Relaxed structures from a DFT study of interstitial H near the interface of amorphous HfO2 on amorphous InGa3Zn2O8

They can include metastable forms and reference structures, such as a clean host or a free molecule. Learned potentials proposed many of the starting structures, and made any amorphous part.

A periodic cell (Ga30HHf40In10O160Zn20, charge +1), relaxed in HSE06:
261
Lattice="11 0 0 0 11 0 0 0 25.96" pbc="T T T"
O 6.214 8.505 0.021
Ga 0.841 4.863 0.152
O 0.647 1.362 0.403
Ga 1.752 9.405 0.567
O 4.488 5.778 0.73
O 4.236 10.996 0.66
O 10.293 5.907 0.893
O 0.261 8.293 0.902
O 3.366 8.475 0.879
Zn 4.76 1.88 1.036
In 9.762 2.441 1.116
O 7.836 9.932 1.249
O 1.795 5.562 1.625
Zn 7.34 0.829 1.709
O 7.159 5.859 1.706
Zn 7.06 7.967 1.773
In 9.829 9.766 1.912
O 1.094 10.425 1.987
O 6.226 2.624 2.139
Zn 5.687 4.579 2.081
Ga 4.482 9.779 2.079
Ga 1.412 1.323 2.165
O 3.157 2.049 2.215
Ga 0.459 6.804 2.241
O 0.59 3.049 2.402
In 3.434 6.775 2.444
O 8.96 7.743 2.42
O 9.352 0.857 2.471
O 8.89 3.748 2.531
Ga 8.85 5.638 2.587
Zn 2.603 3.872 2.703
O 5.193 8.083 2.831
O 5.812 0.035 2.924
O 1.692 7.888 3.078
O 4.209 4.929 3.358
O 10.578 5.798 3.522
O 3.383 10.167 3.509
Zn 7.545 2.892 3.619
Zn 4.05 1.016 3.73
Ga 1.546 9.679 3.748
Ga 0.15 4.087 3.9
O 10.258 9.645 4.013
O 1.168 0.763 4.107
O 8.186 6.026 4.353
In 10.078 0.797 4.527
In 8.996 7.961 4.545
Ga 6.729 10.649 4.456
O 1.883 4.314 4.557
Ga 5.394 7.877 4.7
O 7.045 8.88 4.677
O 8.011 0.954 4.936
O 3.445 6.922 4.854
O 10.234 2.972 5.035
O 6.583 3.563 5.092
Ga 3.456 5.074 5.159
O 3.666 1.98 5.285
Ga 7.18 5.184 5.585
O 1.591 9.283 5.58
O 5.86 6.436 5.705
O 5.834 0.245 5.944
In 1.893 1.271 6.043
Ga 2.744 8.021 6.137
Zn 5.048 2.913 6.185
O 4.55 8.69 6.334
O 9.709 7.909 6.476
O 10.797 0.334 6.571
Zn 0.002 9.325 6.698
Ga 7.419 1.096 6.754
Ga 10.423 3.41 6.808
O 4.059 4.545 6.831
Ga 4.722 10.378 7.096
O 1.032 2.663 7.322
O 7.916 5.188 7.295
O 10.516 5.155 7.287
O 3.009 0.001 7.38
Zn 5.642 7.234 7.411
O 6.306 2.317 7.571
O 9.07 2.333 7.572
Ga 9.104 6.611 7.632
O 2.035 7.415 7.708
O 8.29 10.764 7.772
Ga 9.887 0.658 8.197
O 7.387 7.649 8.22
Zn 0.908 5.889 8.282
O 5.772 10.401 8.58
In 7.67 3.603 8.689
O 0.406 9.797 8.664
Ga 4.194 4.671 8.776
Ga 7.432 9.416 8.841
O 4.534 6.657 8.889
Ga 2.192 10.34 8.902
Zn 1.763 2.664 9.028
O 3.759 2.874 9.143
Zn 5.466 1.522 9.178
O 10.187 6.892 9.219
Ga 2.84 7.388 9.446
O 5.995 4.634 9.569
O 2.361 5.458 9.595
O 3.448 9.175 9.574
O 1.944 0.782 9.969
O 9.894 0.994 10.027
Ga 10.714 8.687 10.01
O 7.163 2.057 10.098
O 8.935 9.325 10.113
In 6.311 6.64 10.187
O 8.855 4.159 10.451
O 6.41 8.834 10.467
O 1.332 7.825 10.598
Ga 9.544 5.866 10.686
Ga 4.848 9.876 10.678
O 4.819 0.693 10.765
O 1.113 3.151 10.767
Ga 8.299 0.938 11.007
Zn 0.474 0.449 11.129
In 3.316 1.995 11.194
O 8.134 6.861 11.164
Ga 1.84 4.808 11.405
Zn 7.247 3.478 11.574
O 3.531 4.015 11.69
O 10.966 5.325 11.697
Ga 7.938 8.813 11.662
O 0.086 9.597 11.84
O 5.091 6.658 11.874
In 10.284 3.143 12.035
O 7.678 10.691 12.197
O 4.506 9.357 12.386
O 8.376 2.096 12.498
Ga 4.731 5.042 12.528
Ga 1.137 8.033 12.487
O 0.01 1.292 12.826
O 2.105 6.32 12.815
O 2.839 0.961 12.926
O 6.224 4.099 12.994
Zn 5.692 8.05 13.181
O 1.288 3.73 13.341
O 10.596 7.409 13.414
O 7.594 8.256 13.353
Zn 10.396 10.409 13.456
Zn 3.448 10.223 13.621
O 9.714 4.191 13.818
Hf 0.252 5.521 13.869
Hf 7.425 0.799 14.077
Hf 1.59 1.956 14.093
O 2.11 8.61 14.055
O 4.297 5.23 14.373
Zn 8.928 7.486 14.504
O 5.744 2.014 14.728
Hf 3.186 6.918 14.696
O 8.928 10.673 14.711
O 4.932 7.924 14.967
Hf 5.726 4.003 15.056
O 0.523 10.751 15.059
O 8.495 2.122 15.328
O 6.132 10.607 15.268
O 1.668 5.678 15.357
O 3.06 2.441 15.507
O 3.295 10.576 15.524
O 7.323 5.035 15.614
O 10.088 5.928 15.624
O 0.447 2.15 15.765
Hf 9.133 4.078 15.807
Hf 9.957 0.828 16.084
Hf 4.618 0.956 16.114
O 7.979 7.886 16.142
Hf 1.583 9.436 16.146
Hf 6.182 8.842 16.407
O 2.725 7.664 16.593
O 0.01 8.085 16.725
O 5.417 3.954 17.058
O 10.969 4.084 17.055
Hf 0.684 6.172 17.065
Hf 1.845 2.952 17.153
O 10.111 10.362 17.484
O 5.972 1.207 17.611
O 5.508 7.178 17.557
O 8.454 4.256 17.735
Hf 9.145 8.47 17.734
Hf 6.854 5.594 17.81
O 3.512 1.848 17.894
O 9.554 1.823 17.864
O 4.95 9.712 17.891
O 7.494 9.664 17.896
O 2.167 10.051 17.902
O 2.19 4.8 18
Hf 3.707 8.067 18.415
O 1.065 1.718 18.564
O 8.264 6.817 18.674
Hf 5.288 2.819 18.804
Hf 10.066 3.627 18.895
O 10.771 5.738 18.912
O 1.68 7.486 18.988
Hf 10.132 0.415 19.215
Hf 6.426 10.924 19.183
Hf 2.701 0.458 19.311
O 6.124 4.726 19.457
O 10.129 8.417 19.566
O 3.864 6.43 19.658
O 6.925 2.082 19.814
Hf 1.807 5.595 19.896
O 4.651 0.916 19.983
O 3.299 9.398 20.082
O 8.402 10.796 20.074
O 0.798 10.747 20.195
O 0.763 3.872 20.302
O 8.897 4.496 20.311
O 9.909 2.051 20.442
O 4.213 3.432 20.446
Hf 9.477 6.475 20.436
Hf 0.98 8.733 20.491
O 6.172 9.724 20.893
O 2.395 1.568 21.125
Hf 4.755 5.324 21.175
Hf 7.573 3.275 21.275
O 0.421 6.756 21.267
O 8.036 7.637 21.291
Hf 0.6 2.268 21.499
O 2.687 5.569 21.725
Hf 8.131 9.572 21.691
Hf 4.387 9.048 21.848
Hf 4.221 2.004 21.994
O 6.639 4.921 22.013
O 5.305 7.193 22.023
O 10.3 9.386 21.986
O 2.293 8.416 22.12
O 6.224 2.165 22.538
O 9.121 5.732 22.535
O 4.264 10.96 22.523
O 8.711 2.72 22.901
O 4.245 3.964 22.918
H 8.854 0.912 23.049
Hf 1.651 6.73 23.045
Hf 7.229 6.697 22.965
O 0.5 3.452 23.105
O 0.414 0.946 23.226
O 8.683 10.981 23.299
O 7.264 8.816 23.43
Hf 10.854 10.078 23.736
Hf 9.694 4.301 23.799
O 3.164 1.696 24.017
O 4.25 8.926 24.004
O 0.511 8.179 24.057
O 3.099 6.357 24.404
Hf 7.011 2.272 24.456
O 0.267 5.771 24.453
O 5.784 6.01 24.484
Hf 3.937 10.86 24.552
O 6.058 0.336 24.71
Hf 1.276 2.167 24.669
Hf 4.116 4.513 24.782
O 8.389 6.777 24.777
O 8.006 4.008 24.944
O 1.867 10.321 24.936
Hf 7.487 9.965 25.138
O 9.56 9.436 25.196
Hf 10.179 7.361 25.337
O 2.305 3.835 25.448
Hf 4.598 7.475 25.369
O 5.382 3.041 25.454
O 10.647 3.497 25.518
Zn 7.236 5.529 25.802
O 8.19 1.34 25.868

A periodic cell (Ga30HHf40In10O160Zn20, charge +1), relaxed in HSE06:
261
Lattice="11 0 0 0 11 0 0 0 25.96" pbc="T T T"
O 6.19 8.553 0.019
Ga 0.86 4.879 0.119
O 0.628 1.384 0.452
Ga 1.723 9.371 0.535
O 4.278 0.017 0.678
O 4.496 5.764 0.689
O 3.359 8.47 0.838
O 10.35 5.95 0.862
Zn 4.822 1.901 0.988
O 0.129 8.394 1.01
In 9.778 2.465 1.126
O 8.031 9.858 1.1
Zn 7.412 0.755 1.65
O 1.803 5.58 1.605
O 7.17 5.84 1.679
Zn 7.085 7.935 1.7
Ga 4.559 9.773 2.039
In 9.871 9.783 2.044
O 1.196 10.429 2.012
Zn 5.69 4.583 2.073
Ga 1.441 1.334 2.175
O 3.185 2.071 2.192
O 6.195 2.655 2.159
Ga 0.466 6.818 2.256
O 0.612 3.059 2.428
In 3.454 6.777 2.391
O 9.359 0.87 2.498
O 8.898 3.761 2.549
O 8.908 7.701 2.492
Ga 8.823 5.651 2.649
Zn 2.611 3.885 2.701
O 5.207 8.066 2.805
O 5.957 10.992 2.845
O 1.735 7.907 3.046
O 4.213 4.959 3.349
O 10.586 5.804 3.518
O 3.527 10.183 3.53
Zn 7.532 2.881 3.606
Zn 4.097 1.071 3.684
Ga 1.713 9.702 3.731
Ga 0.164 4.101 3.912
O 1.193 0.748 4.115
O 10.121 9.677 4.122
O 8.202 5.991 4.419
Ga 6.748 10.654 4.456
In 10.086 0.821 4.556
O 1.899 4.336 4.562
In 8.918 7.963 4.602
Ga 5.35 7.873 4.691
O 6.989 8.881 4.735
O 3.445 6.945 4.859
O 8.011 0.973 4.95
O 10.259 2.98 5.051
O 6.582 3.549 5.101
Ga 3.473 5.095 5.156
O 3.677 1.998 5.258
O 1.599 9.278 5.547
Ga 7.154 5.167 5.619
O 5.842 6.432 5.702
O 5.818 0.269 5.918
In 1.909 1.307 6.038
Zn 5.046 2.913 6.188
Ga 2.736 8.022 6.158
O 4.533 8.694 6.354
O 9.701 7.914 6.505
O 10.816 0.359 6.587
Zn 10.985 9.351 6.643
Ga 7.41 1.103 6.754
Ga 10.428 3.416 6.825
O 4.061 4.548 6.834
Ga 4.717 10.392 7.077
O 1.054 2.696 7.322
O 7.895 5.196 7.327
O 10.503 5.161 7.308
O 3.004 0.016 7.372
Zn 5.633 7.25 7.404
O 6.303 2.322 7.58
O 9.078 2.342 7.589
Ga 9.099 6.61 7.649
O 2.019 7.42 7.721
O 8.289 10.772 7.769
Ga 9.887 0.657 8.204
O 7.37 7.658 8.232
Zn 0.9 5.892 8.3
O 5.771 10.423 8.559
In 7.668 3.602 8.702
O 0.396 9.806 8.655
Ga 4.196 4.672 8.778
Ga 7.42 9.43 8.839
O 4.526 6.658 8.885
Ga 2.183 10.347 8.89
Zn 1.763 2.668 9.036
Zn 5.467 1.508 9.178
O 3.76 2.876 9.153
O 10.179 6.899 9.235
Ga 2.835 7.392 9.454
O 5.99 4.635 9.589
O 2.354 5.463 9.61
O 3.441 9.183 9.569
O 1.945 0.783 9.972
O 9.889 0.999 10.036
Ga 10.708 8.694 10.002
O 7.157 2.057 10.106
O 8.925 9.334 10.115
In 6.303 6.651 10.177
O 8.851 4.164 10.467
O 6.392 8.852 10.469
O 1.327 7.836 10.604
Ga 9.534 5.875 10.7
Ga 4.823 9.875 10.697
O 4.823 0.69 10.775
O 1.1 3.151 10.77
Ga 8.295 0.939 11.013
Zn 0.471 0.454 11.13
In 3.322 1.994 11.196
O 8.12 6.87 11.167
Ga 1.83 4.804 11.415
Zn 7.231 3.48 11.576
O 3.524 4.013 11.705
O 10.96 5.336 11.705
Ga 7.924 8.82 11.659
O 0.085 9.606 11.847
O 5.073 6.674 11.861
In 10.268 3.152 12.029
O 7.669 10.695 12.202
O 4.464 9.355 12.399
O 8.364 2.101 12.504
Ga 4.723 5.058 12.522
Ga 1.128 8.043 12.493
O 0.003 1.301 12.828
O 2.097 6.339 12.83
O 2.84 0.961 12.936
O 6.229 4.136 12.994
Zn 5.672 8.057 13.177
O 1.287 3.754 13.328
O 7.571 8.262 13.35
O 10.581 7.418 13.416
Zn 10.407 10.408 13.468
Zn 3.415 10.216 13.653
O 9.714 4.194 13.822
Hf 0.243 5.534 13.877
Hf 7.422 0.797 14.075
Hf 1.58 1.978 14.07
O 2.085 8.619 14.085
O 4.298 5.248 14.373
Zn 8.909 7.49 14.49
O 5.747 2.036 14.698
Hf 3.172 6.925 14.705
O 8.928 10.67 14.71
Hf 5.731 4.022 15.046
O 4.915 7.941 14.967
O 0.534 10.748 15.075
O 8.491 2.121 15.325
O 6.108 10.615 15.263
O 1.663 5.672 15.369
O 3.056 2.467 15.477
O 7.328 5.037 15.631
O 10.082 5.931 15.632
O 3.284 10.581 15.571
O 0.437 2.168 15.74
Hf 9.142 4.072 15.811
Hf 9.961 0.829 16.074
Hf 4.605 0.993 16.073
O 7.962 7.894 16.125
Hf 1.575 9.439 16.193
Hf 6.164 8.84 16.41
O 2.724 7.666 16.605
O 0.01 8.081 16.73
Hf 1.84 2.977 17.119
O 5.412 3.948 17.055
O 10.964 4.087 17.056
Hf 0.685 6.171 17.083
O 5.518 7.143 17.539
O 10.146 10.357 17.469
O 5.929 1.195 17.583
O 8.463 4.242 17.741
Hf 9.133 8.473 17.706
O 9.553 1.819 17.849
Hf 6.862 5.566 17.815
O 3.487 1.86 17.864
O 7.507 9.701 17.851
O 2.179 4.79 18
O 4.967 9.644 17.968
O 2.181 9.995 17.993
Hf 3.72 8.002 18.44
O 1.071 1.742 18.544
O 8.268 6.82 18.657
Hf 5.257 2.812 18.796
Hf 10.078 3.628 18.906
O 10.777 5.719 18.934
O 1.679 7.432 18.971
Hf 6.414 10.929 19.147
Hf 10.094 0.408 19.203
Hf 2.652 0.516 19.29
O 6.17 4.663 19.476
O 10.125 8.425 19.538
O 3.878 6.324 19.592
O 6.894 2.049 19.776
O 4.6 0.895 19.949
Hf 1.805 5.57 19.914
O 8.387 10.779 20.05
O 3.275 9.187 20.228
O 0.767 10.761 20.188
O 8.906 4.51 20.307
O 9.902 2.048 20.412
O 4.162 3.448 20.422
O 0.773 3.854 20.353
Hf 9.465 6.489 20.444
Hf 0.948 8.732 20.426
O 6.182 9.752 20.872
O 2.362 1.544 21.142
Hf 7.523 3.31 21.213
Hf 4.747 5.335 21.189
O 0.419 6.783 21.273
O 8.028 7.676 21.274
Hf 0.558 2.225 21.526
O 2.714 5.762 21.731
Hf 8.154 9.618 21.723
Hf 4.535 9.126 21.833
Hf 4.184 2.042 22.005
O 6.629 4.958 22.001
O 5.295 7.216 21.988
O 10.2 9.432 21.998
O 1.785 8.757 22.346
O 4.337 0.016 22.535
O 6.182 2.232 22.481
O 9.115 5.782 22.522
O 8.709 2.815 22.804
O 4.192 4.007 22.88
Hf 7.238 6.715 22.954
O 0.5 3.392 23.129
Hf 1.634 6.792 23.108
H 9.09 0.655 23.212
O 8.232 0.212 23.264
O 0.36 0.867 23.256
O 7.176 8.82 23.39
Hf 0.356 9.853 23.573
Hf 9.691 4.313 23.769
O 3.171 1.711 24.002
O 4.208 8.942 23.965
Hf 7.118 2.182 24.338
O 0.221 5.806 24.351
O 3.128 6.335 24.367
O 5.805 6.019 24.465
O 0.91 8.129 24.563
Hf 4.023 10.894 24.569
Hf 1.27 2.114 24.691
O 6.093 0.317 24.758
Hf 4.143 4.485 24.781
O 8.388 6.82 24.783
O 9.697 9.415 24.796
O 8.027 3.976 24.902
O 1.965 10.46 25.001
Hf 7.598 9.958 25.05
Hf 4.61 7.484 25.33
O 5.435 3.004 25.36
O 2.307 3.828 25.428
Hf 10.192 7.402 25.365
O 10.66 3.526 25.509
Zn 7.263 5.489 25.772
O 8.244 1.358 25.883

A periodic cell (Ga30HHf40In10O160Zn20, net moment 1 μB), relaxed in HSE06:
261
Lattice="11 0 0 0 11 0 0 0 25.96" pbc="T T T"
O 6.279 8.384 0.013
Ga 0.87 4.852 0.157
O 0.652 1.343 0.393
Ga 1.812 9.357 0.554
O 4.509 5.75 0.727
O 4.284 10.99 0.659
O 0.556 8.036 0.805
O 10.265 5.839 0.933
O 3.452 8.463 0.908
Zn 4.762 1.89 0.992
In 9.769 2.449 1.115
O 7.7 9.978 1.302
Zn 7.291 0.862 1.699
O 1.827 5.493 1.654
O 7.187 5.858 1.703
Zn 7.076 7.969 1.786
In 9.774 9.819 1.83
O 1.029 10.355 1.942
Ga 1.408 1.28 2.144
O 6.216 2.622 2.139
Zn 5.705 4.583 2.067
Ga 4.497 9.774 2.089
O 3.153 2.024 2.189
Ga 0.516 6.762 2.249
O 9.025 7.793 2.34
O 0.589 3.014 2.406
In 3.467 6.763 2.44
O 9.349 0.861 2.476
Ga 8.899 5.614 2.526
O 8.905 3.729 2.554
Zn 2.618 3.842 2.696
O 5.217 8.078 2.86
O 5.767 0.052 2.983
O 1.721 7.838 3.14
O 4.226 4.913 3.363
O 10.597 5.79 3.537
O 3.333 10.165 3.465
Zn 7.548 2.88 3.614
Zn 4.046 1.004 3.709
Ga 1.505 9.644 3.725
Ga 0.161 4.067 3.89
O 10.293 9.639 3.978
O 1.171 0.744 4.079
O 8.193 6.051 4.291
In 10.086 0.789 4.505
In 9.047 7.958 4.488
Ga 6.744 10.646 4.463
O 1.896 4.278 4.562
Ga 5.439 7.873 4.709
O 7.091 8.881 4.674
O 8.024 0.954 4.942
O 3.478 6.9 4.88
O 10.25 2.958 5.038
O 6.607 3.571 5.092
Ga 3.46 5.057 5.153
O 3.686 1.952 5.284
Ga 7.225 5.195 5.55
O 1.609 9.293 5.58
O 5.905 6.439 5.715
O 5.869 0.228 5.971
In 1.904 1.241 6.019
Ga 2.761 8.023 6.124
Zn 5.069 2.906 6.167
O 4.573 8.69 6.334
O 9.73 7.895 6.446
O 10.804 0.321 6.558
Zn 0.013 9.315 6.683
Ga 7.443 1.093 6.76
Ga 10.45 3.395 6.804
O 4.075 4.532 6.827
Ga 4.739 10.373 7.108
O 1.052 2.63 7.316
O 10.547 5.14 7.289
O 7.954 5.184 7.268
Zn 5.662 7.233 7.412
O 3.026 10.998 7.383
O 6.324 2.317 7.568
O 9.092 2.325 7.574
Ga 9.128 6.61 7.614
O 2.052 7.424 7.705
O 8.305 10.759 7.784
Ga 9.911 0.645 8.194
O 7.408 7.644 8.224
Zn 0.932 5.893 8.273
O 5.78 10.39 8.603
In 7.692 3.605 8.674
O 0.413 9.802 8.659
Ga 4.216 4.671 8.762
Ga 7.45 9.41 8.848
O 4.55 6.658 8.886
Ga 2.203 10.337 8.898
Zn 1.785 2.656 9.019
O 3.778 2.879 9.149
Zn 5.477 1.541 9.18
O 10.204 6.894 9.206
Ga 2.856 7.389 9.442
O 6.019 4.638 9.55
O 2.377 5.464 9.592
O 3.46 9.176 9.576
O 1.959 0.778 9.967
O 9.909 0.99 10.025
Ga 10.728 8.688 10.008
O 7.182 2.06 10.091
O 8.952 9.318 10.118
In 6.33 6.639 10.186
O 8.87 4.16 10.439
O 6.431 8.829 10.473
O 1.344 7.828 10.596
Ga 9.561 5.866 10.674
Ga 4.872 9.886 10.662
O 4.832 0.705 10.766
O 1.13 3.15 10.757
Ga 8.315 0.942 11.007
Zn 0.489 0.449 11.128
In 3.322 1.999 11.2
O 8.152 6.856 11.164
Ga 1.85 4.809 11.397
Zn 7.26 3.482 11.568
O 3.537 4.018 11.693
O 10.982 5.325 11.687
Ga 7.958 8.809 11.669
O 0.097 9.601 11.842
O 5.101 6.663 11.865
In 10.298 3.147 12.036
O 7.701 10.69 12.198
O 4.531 9.37 12.374
O 8.383 2.102 12.495
Ga 4.735 5.051 12.527
Ga 1.143 8.036 12.485
O 0.009 1.293 12.816
O 2.114 6.32 12.815
O 2.833 0.955 12.92
O 6.227 4.102 12.979
Zn 5.703 8.056 13.177
O 1.282 3.72 13.341
O 10.602 7.409 13.4
O 7.608 8.248 13.356
Zn 10.396 10.418 13.458
Zn 3.465 10.223 13.614
O 9.714 4.205 13.806
Hf 0.26 5.524 13.866
O 2.118 8.617 14.044
Hf 7.429 0.801 14.083
Hf 1.586 1.943 14.102
O 4.303 5.24 14.37
Zn 8.931 7.469 14.521
O 5.748 2.019 14.719
Hf 3.185 6.925 14.7
O 8.937 10.683 14.721
O 4.928 7.933 14.954
Hf 5.732 4.008 15.05
O 0.536 10.784 15.053
O 8.492 2.133 15.328
O 6.135 10.61 15.259
O 1.667 5.685 15.361
O 3.057 2.449 15.493
O 3.303 10.584 15.51
O 7.324 5.048 15.593
O 10.083 5.949 15.607
O 0.436 2.177 15.765
Hf 9.135 4.094 15.8
Hf 9.956 0.848 16.099
Hf 4.615 0.973 16.111
O 7.966 7.884 16.149
Hf 1.584 9.455 16.142
Hf 6.171 8.847 16.412
O 2.717 7.679 16.592
O 0.002 8.111 16.706
O 5.419 3.944 17.04
O 10.965 4.116 17.044
Hf 1.844 2.99 17.147
Hf 0.683 6.204 17.074
O 5.489 7.176 17.546
O 10.096 10.385 17.496
O 5.952 1.197 17.614
O 8.454 4.279 17.715
Hf 9.135 8.493 17.739
Hf 6.851 5.611 17.808
O 9.54 1.84 17.874
O 3.504 1.867 17.88
O 4.934 9.704 17.892
O 7.479 9.68 17.878
O 2.151 10.104 17.877
O 2.178 4.83 18.007
Hf 3.691 8.071 18.43
O 1.06 1.793 18.562
O 8.239 6.846 18.684
Hf 5.284 2.823 18.805
Hf 10.074 3.653 18.892
O 10.761 5.761 18.906
O 1.667 7.51 18.981
Hf 10.068 0.423 19.242
Hf 6.398 10.902 19.198
Hf 2.669 0.496 19.302
O 6.091 4.748 19.431
O 10.147 8.422 19.536
O 3.84 6.442 19.669
O 6.916 2.097 19.808
Hf 1.781 5.622 19.916
O 4.625 0.926 19.983
O 3.249 9.414 20.079
O 8.361 10.774 20.072
O 0.776 10.785 20.154
O 0.734 3.896 20.323
O 8.874 4.53 20.262
O 4.188 3.432 20.428
Hf 9.458 6.524 20.442
O 9.864 2.08 20.454
Hf 0.968 8.772 20.504
O 6.101 9.657 20.838
O 2.36 1.59 21.131
Hf 4.739 5.314 21.175
Hf 7.618 3.289 21.259
O 0.413 6.793 21.264
O 8.075 7.72 21.337
Hf 0.557 2.283 21.523
O 2.659 5.583 21.743
Hf 4.375 9.039 21.849
Hf 8.084 9.695 21.822
O 10.269 9.508 21.924
Hf 4.187 1.996 21.985
O 6.634 4.905 21.985
O 5.282 7.167 22.014
H 6.881 0.595 22.146
O 2.284 8.435 22.136
O 6.229 2.107 22.507
O 9.123 5.718 22.479
O 4.262 10.956 22.52
O 8.68 2.813 22.927
O 4.254 3.948 22.894
Hf 7.23 6.707 22.93
O 0.471 3.46 23.12
Hf 1.634 6.765 23.064
O 0.44 0.934 23.231
O 7.132 8.751 23.46
O 8.718 10.727 23.554
Hf 10.688 10.143 23.741
Hf 9.67 4.365 23.842
O 3.168 1.699 24.008
O 0.328 8.196 23.955
O 4.265 8.924 24.011
Hf 7.115 2.238 24.441
O 3.101 6.356 24.401
O 0.303 5.785 24.494
O 5.784 5.972 24.46
Hf 3.94 10.858 24.556
O 6.1 0.325 24.726
Hf 1.274 2.172 24.668
O 8.444 6.692 24.725
Hf 4.145 4.493 24.768
O 8.029 3.989 25.017
O 1.934 10.297 24.96
Hf 7.502 9.935 25.141
O 5.422 3.021 25.41
O 2.333 3.823 25.447
Hf 10.194 7.361 25.393
Hf 4.628 7.461 25.351
O 10.675 3.493 25.522
O 9.628 9.412 25.54
Zn 7.224 5.545 25.79
O 8.226 1.371 25.911
